Relaxed structures: Fd-3m MgAl2O4(110) on P-4m2 AlGaAs2(100) [zincblende (110)]

1 cell of MgAl2O4(110) on 2 of AlGaAs2(100), with [1-10] along [001]; the film is strained by −0.5% and −0.9% in the plane and +0.5% along its normal. The learned potential PET-MAD placed the film on the substrate, for up to three pairs of terminations. DFT then relaxed up to 6 Å on each side of the interface, with the rest of the substrate held and the rest of the film rigid, and the same atoms of each slab alone.

The interface (40 Al, 24 As, 12 Ga, 14 Mg and 56 O atoms), relaxed in r2SCAN+rVV10:
146
Lattice="0 5.6719 0 -7.9918 0 0 0 0 57.6" pbc="T T F"
As -5.997 4.082 6.837
As -2.001 4.082 6.837
Ga -3.999 5.254 7.529
Ga -0.003 5.254 7.529
Al -5.994 2.846 8.968
Al -1.998 2.846 8.968
As -3.998 1.431 9.086
As -0.002 1.431 9.086
As -5.991 4.216 11.041
As -1.995 4.216 11.041
Ga -7.988 5.653 11.084
Ga -3.992 5.653 11.084
As -3.996 1.421 13.062
As 0 1.421 13.062
Al -5.994 2.836 13.062
Al -1.998 2.836 13.062
Ga -3.996 0 15.06
Ga 0 0 15.06
As -5.994 4.251 15.06
As -1.998 4.251 15.06
As -3.996 1.421 17.058
As 0 1.421 17.058
Al -5.994 2.836 17.058
Al -1.998 2.836 17.058
Ga -3.996 0 19.056
Ga 0 0 19.056
As -5.994 4.251 19.056
As -1.998 4.251 19.056
As -3.996 1.421 21.054
As 0 1.421 21.054
Al -5.994 2.836 21.054
Al -1.998 2.836 21.054
Ga -3.996 0 23.052
Ga 0 0 23.052
As -5.994 4.251 23.052
As -1.998 4.251 23.052
As -3.993 1.415 25.043
Al -5.995 2.824 25.035
As -0.016 1.418 25.053
Al -2.01 2.848 25.071
As -5.982 4.255 27.009
Ga -0.009 5.636 27.024
Ga -4.003 0.046 27.077
As -2.026 4.233 27.115
Al -5.907 2.711 28.886
Al -2.153 2.654 29.007
As -0.002 1.29 29.128
As -4.056 1.185 29.213
O -6.224 3.638 30.401
O -1.824 3.457 30.683
Al -7.931 3.42 30.752
Mg -6.947 0.644 31.762
Mg -4.924 3.543 31.873
O -0.133 4.779 31.973
O -0.088 2.219 32.099
Al -2.02 4.839 32.117
O -3.762 5.023 32.074
O -3.764 2.064 32.152
Al -2.012 2.181 32.186
O -1.972 0.665 33.168
Al -4.001 0.679 33.305
O -1.792 3.532 33.373
O -5.884 0.677 33.475
Al -7.904 3.521 33.485
O -6.045 3.526 33.533
Mg -0.946 0.683 34.834
O -4.058 1.923 34.842
Al -5.931 2.094 34.815
O -7.827 4.793 34.846
Al -5.93 4.944 34.819
O -4.056 5.112 34.828
O -7.828 2.25 34.86
Mg -3.011 3.517 34.877
O -5.84 0.683 36.103
O -6.046 3.519 36.104
Al -3.945 0.682 36.263
Al -7.941 3.519 36.262
O -2.05 0.684 36.42
O -1.844 3.518 36.42
Mg -6.933 0.684 37.695
O -3.843 1.945 37.694
Al -1.947 2.1 37.695
O -0.051 2.257 37.694
Mg -4.953 3.517 37.694
O -0.048 4.783 37.694
Al -1.948 4.937 37.694
O -3.846 5.09 37.694
O -2.05 0.683 38.969
O -1.844 3.519 38.969
Al -3.945 0.683 39.127
Al -7.941 3.518 39.128
O -5.84 0.682 39.286
O -6.046 3.52 39.285
Mg -0.957 0.681 40.56
O -4.044 1.947 40.56
Al -5.944 2.101 40.56
O -7.842 2.254 40.56
Mg -2.937 3.52 40.56
O -7.839 4.781 40.559
Al -5.943 4.936 40.56
O -4.047 5.093 40.559
O -5.84 0.683 41.834
O -6.046 3.519 41.834
Al -3.945 0.682 41.993
Al -7.941 3.519 41.992
O -2.05 0.684 42.151
O -1.844 3.518 42.151
Mg -6.933 0.684 43.426
O -3.843 1.945 43.424
Al -1.947 2.1 43.425
O -0.051 2.257 43.425
Mg -4.953 3.517 43.425
O -0.048 4.783 43.425
Al -1.948 4.937 43.425
O -3.846 5.09 43.425
O -2.05 0.683 44.7
O -1.844 3.519 44.699
Al -3.945 0.683 44.858
Al -7.941 3.518 44.858
O -5.84 0.682 45.016
O -6.046 3.52 45.016
Mg -3.016 3.519 46.233
Mg -0.98 0.681 46.311
O -4.053 1.93 46.283
Al -5.923 2.102 46.294
O -7.833 2.24 46.262
O -7.834 4.795 46.258
Al -5.921 4.936 46.294
O -4.051 5.112 46.283
O -5.859 0.683 47.578
Al -7.92 3.518 47.61
O -6.063 3.52 47.601
O -1.805 3.511 47.727
Al -3.996 0.689 47.828
O -2.035 0.691 47.983
Al -2.068 2.227 49.007
Al -2.069 4.814 48.991
Mg -6.927 0.668 49.142
O -3.826 2.03 49.076
O -0.128 2.171 49.1
O -0.149 4.867 49.063
O -3.823 5.016 49.065
Mg -4.995 3.529 49.414
Al -7.977 3.536 50.285
O -1.791 3.525 50.351
O -6.374 3.607 50.784

The strained slab of Fd-3m MgAl2O4(110) alone (28 Al, 14 Mg and 56 O atoms), relaxed in r2SCAN+rVV10:
98
Lattice="0 5.6719 0 -7.9918 0 0 0 0 33.6" pbc="T T F"
O -6.435 4.341 6.673
O -1.782 3.59 6.896
Al -7.978 3.662 7.02
Mg -6.834 0.442 7.937
Mg -5.022 3.595 7.878
O -0.018 2.135 7.967
O -3.855 2.052 8.106
Al -2.075 2.224 8.171
O -3.826 5.029 8.215
Al -2.094 4.812 8.313
O -0.236 4.853 8.362
O -2.059 0.73 9.252
Al -4.019 0.726 9.404
O -1.829 3.434 9.516
O -5.887 0.673 9.636
Al -7.944 3.521 9.665
O -6.083 3.518 9.653
Mg -0.992 0.676 10.919
O -4.077 1.923 10.946
Al -5.946 2.085 10.941
O -7.845 2.228 10.976
Mg -3.031 3.505 11.024
O -7.853 4.784 11.022
Al -5.932 4.935 10.953
O -4.057 5.107 10.964
O -5.85 0.672 12.234
O -6.056 3.509 12.235
Al -3.955 0.671 12.393
Al -7.95 3.508 12.392
O -2.059 0.673 12.551
O -1.854 3.507 12.551
Mg -6.943 0.674 13.826
O -3.853 1.934 13.825
Al -1.957 2.09 13.825
O -0.06 2.246 13.825
Mg -4.962 3.506 13.825
O -0.058 4.772 13.825
Al -1.957 4.926 13.825
O -3.856 5.079 13.825
O -2.06 0.673 15.1
O -1.854 3.508 15.1
Al -3.954 0.672 15.258
Al -7.951 3.507 15.259
O -5.85 0.671 15.416
O -6.055 3.509 15.416
Mg -0.967 0.67 16.691
O -4.054 1.936 16.691
Al -5.953 2.09 16.691
O -7.852 2.243 16.69
Mg -2.947 3.509 16.691
O -7.848 4.77 16.69
Al -5.953 4.926 16.691
O -4.056 5.082 16.69
O -5.85 0.672 17.965
O -6.056 3.509 17.965
Al -3.955 0.671 18.124
Al -7.95 3.508 18.123
O -2.059 0.673 18.281
O -1.854 3.507 18.282
Mg -6.943 0.674 19.556
O -3.853 1.934 19.555
Al -1.957 2.09 19.556
O -0.06 2.246 19.556
Mg -4.962 3.506 19.556
O -0.058 4.772 19.556
Al -1.957 4.926 19.556
O -3.856 5.079 19.556
O -2.06 0.673 20.831
O -1.854 3.508 20.83
Al -3.954 0.672 20.988
Al -7.951 3.507 20.989
O -5.85 0.671 21.147
O -6.055 3.509 21.147
Mg -0.99 0.671 22.442
O -4.063 1.919 22.414
Al -5.933 2.091 22.425
O -7.843 2.229 22.393
Mg -3.026 3.509 22.364
O -7.843 4.784 22.389
Al -5.931 4.925 22.425
O -4.061 5.101 22.414
O -5.869 0.672 23.709
Al -7.929 3.508 23.741
O -6.073 3.509 23.732
O -1.815 3.5 23.858
Al -4.005 0.678 23.959
O -2.045 0.68 24.113
Al -2.078 2.216 25.138
Al -2.079 4.803 25.122
O -3.836 2.019 25.207
O -0.138 2.16 25.231
O -0.159 4.856 25.194
O -3.833 5.005 25.196
Mg -6.937 0.657 25.273
Mg -5.005 3.518 25.545
Al -7.987 3.525 26.416
O -1.801 3.515 26.481
O -6.384 3.596 26.915

The interface (40 Al, 24 As, 12 Ga, 14 Mg and 56 O atoms), relaxed in r2SCAN+rVV10:
146
Lattice="0 5.6719 0 -7.9918 0 0 0 0 57.6" pbc="T T F"
As -4.005 1.241 6.81
As -0.009 1.241 6.81
Al -6.002 2.427 7.467
Al -2.006 2.427 7.467
Ga -3.996 0.022 8.958
Ga 0 0.022 8.958
As -5.995 4.26 9.049
As -1.999 4.26 9.049
As -3.999 1.405 11.024
As -0.003 1.405 11.024
Al -5.996 2.828 11.05
Al -2 2.828 11.05
Ga -3.996 0 13.035
Ga 0 0 13.035
As -5.994 4.251 13.035
As -1.998 4.251 13.035
As -3.996 1.421 15.033
As 0 1.421 15.033
Al -5.994 2.836 15.033
Al -1.998 2.836 15.033
Ga -3.996 0 17.031
Ga 0 0 17.031
As -5.994 4.251 17.031
As -1.998 4.251 17.031
As -3.996 1.421 19.029
As 0 1.421 19.029
Al -5.994 2.836 19.029
Al -1.998 2.836 19.029
Ga -3.996 0 21.027
Ga 0 0 21.027
As -5.994 4.251 21.027
As -1.998 4.251 21.027
As -3.996 1.421 23.025
As 0 1.421 23.025
Al -5.994 2.836 23.025
Al -1.998 2.836 23.025
Ga -4.006 0.004 25.031
As -5.993 4.243 25.023
As -2.015 4.239 25.037
Ga -0.006 5.653 24.999
As -0.002 1.426 26.963
Al -2.01 2.817 27.042
As -4.02 1.405 27.062
Al -6.008 2.866 27.059
Ga -7.915 5.514 28.791
Ga -4.148 5.426 28.876
As -1.997 4.102 29.131
As -6.067 4.005 29.205
O -0.261 0.853 30.41
O -3.803 0.672 30.725
Al -1.95 0.645 30.792
Mg -0.956 3.521 31.825
Mg -6.935 0.748 31.87
O -2.128 1.992 32.023
Al -4.026 2.036 32.14
O -5.769 2.228 32.091
O -2.084 5.092 32.118
O -5.774 4.937 32.155
Al -4.021 5.07 32.192
O -3.978 3.548 33.178
Al -5.996 3.558 33.324
O -3.794 0.732 33.401
Al -1.911 0.724 33.513
O -7.878 3.554 33.506
O -0.051 0.73 33.554
Al -7.925 2.147 34.843
Al -7.926 4.971 34.839
Mg -5.009 0.722 34.904
O -1.832 1.997 34.873
O -6.051 2.316 34.852
Mg -2.949 3.559 34.85
O -6.052 4.799 34.863
O -1.832 5.124 34.884
O -0.05 0.723 36.127
O -7.835 3.559 36.127
Al -1.944 0.723 36.285
Al -5.94 3.558 36.286
O -3.839 0.722 36.444
O -4.045 3.559 36.443
Mg -6.948 0.721 37.718
O -2.043 1.987 37.718
Al -3.943 2.141 37.718
O -5.841 2.294 37.718
Mg -0.936 3.56 37.719
O -5.838 4.821 37.717
Al -3.942 4.976 37.718
O -2.046 5.133 37.718
O -3.839 0.723 38.992
O -4.045 3.559 38.993
Al -1.944 0.722 39.151
Al -5.94 3.559 39.15
O -0.049 0.724 39.309
O -7.835 3.558 39.309
Mg -4.932 0.724 40.584
O -1.842 1.985 40.583
Al -7.938 2.14 40.584
O -6.042 2.297 40.583
Mg -2.952 3.556 40.583
O -6.039 4.823 40.583
Al -7.939 4.977 40.583
O -1.845 5.13 40.583
O -0.05 0.723 41.858
O -7.835 3.559 41.858
Al -1.944 0.723 42.016
Al -5.94 3.558 42.017
O -3.839 0.722 42.175
O -4.045 3.559 42.174
Mg -6.948 0.721 43.449
O -2.043 1.987 43.449
Al -3.943 2.141 43.449
O -5.841 2.294 43.448
Mg -0.936 3.56 43.449
O -5.838 4.821 43.448
Al -3.942 4.976 43.449
O -2.046 5.133 43.448
O -3.839 0.723 44.723
O -4.045 3.559 44.723
Al -1.944 0.722 44.882
Al -5.94 3.559 44.881
O -0.049 0.724 45.039
O -7.835 3.558 45.04
Mg -5.011 0.723 46.256
O -1.837 1.999 46.281
Al -7.917 2.14 46.317
O -6.046 2.316 46.306
Mg -2.975 3.557 46.334
O -6.048 4.805 46.306
Al -7.918 4.978 46.318
O -1.837 5.116 46.286
Al -1.923 0.722 47.634
O -0.066 0.724 47.624
O -7.854 3.559 47.602
O -3.8 0.715 47.751
Al -5.991 3.565 47.852
O -4.03 3.567 48.006
Al -4.064 2.018 49.015
Al -4.063 5.102 49.03
O -2.144 2.071 49.087
O -5.818 2.22 49.089
O -5.822 4.906 49.099
O -2.123 5.047 49.124
Mg -0.93 3.544 49.165
Mg -6.99 0.733 49.438
Al -1.98 0.74 50.308
O -3.786 0.729 50.374
O -0.378 0.811 50.808
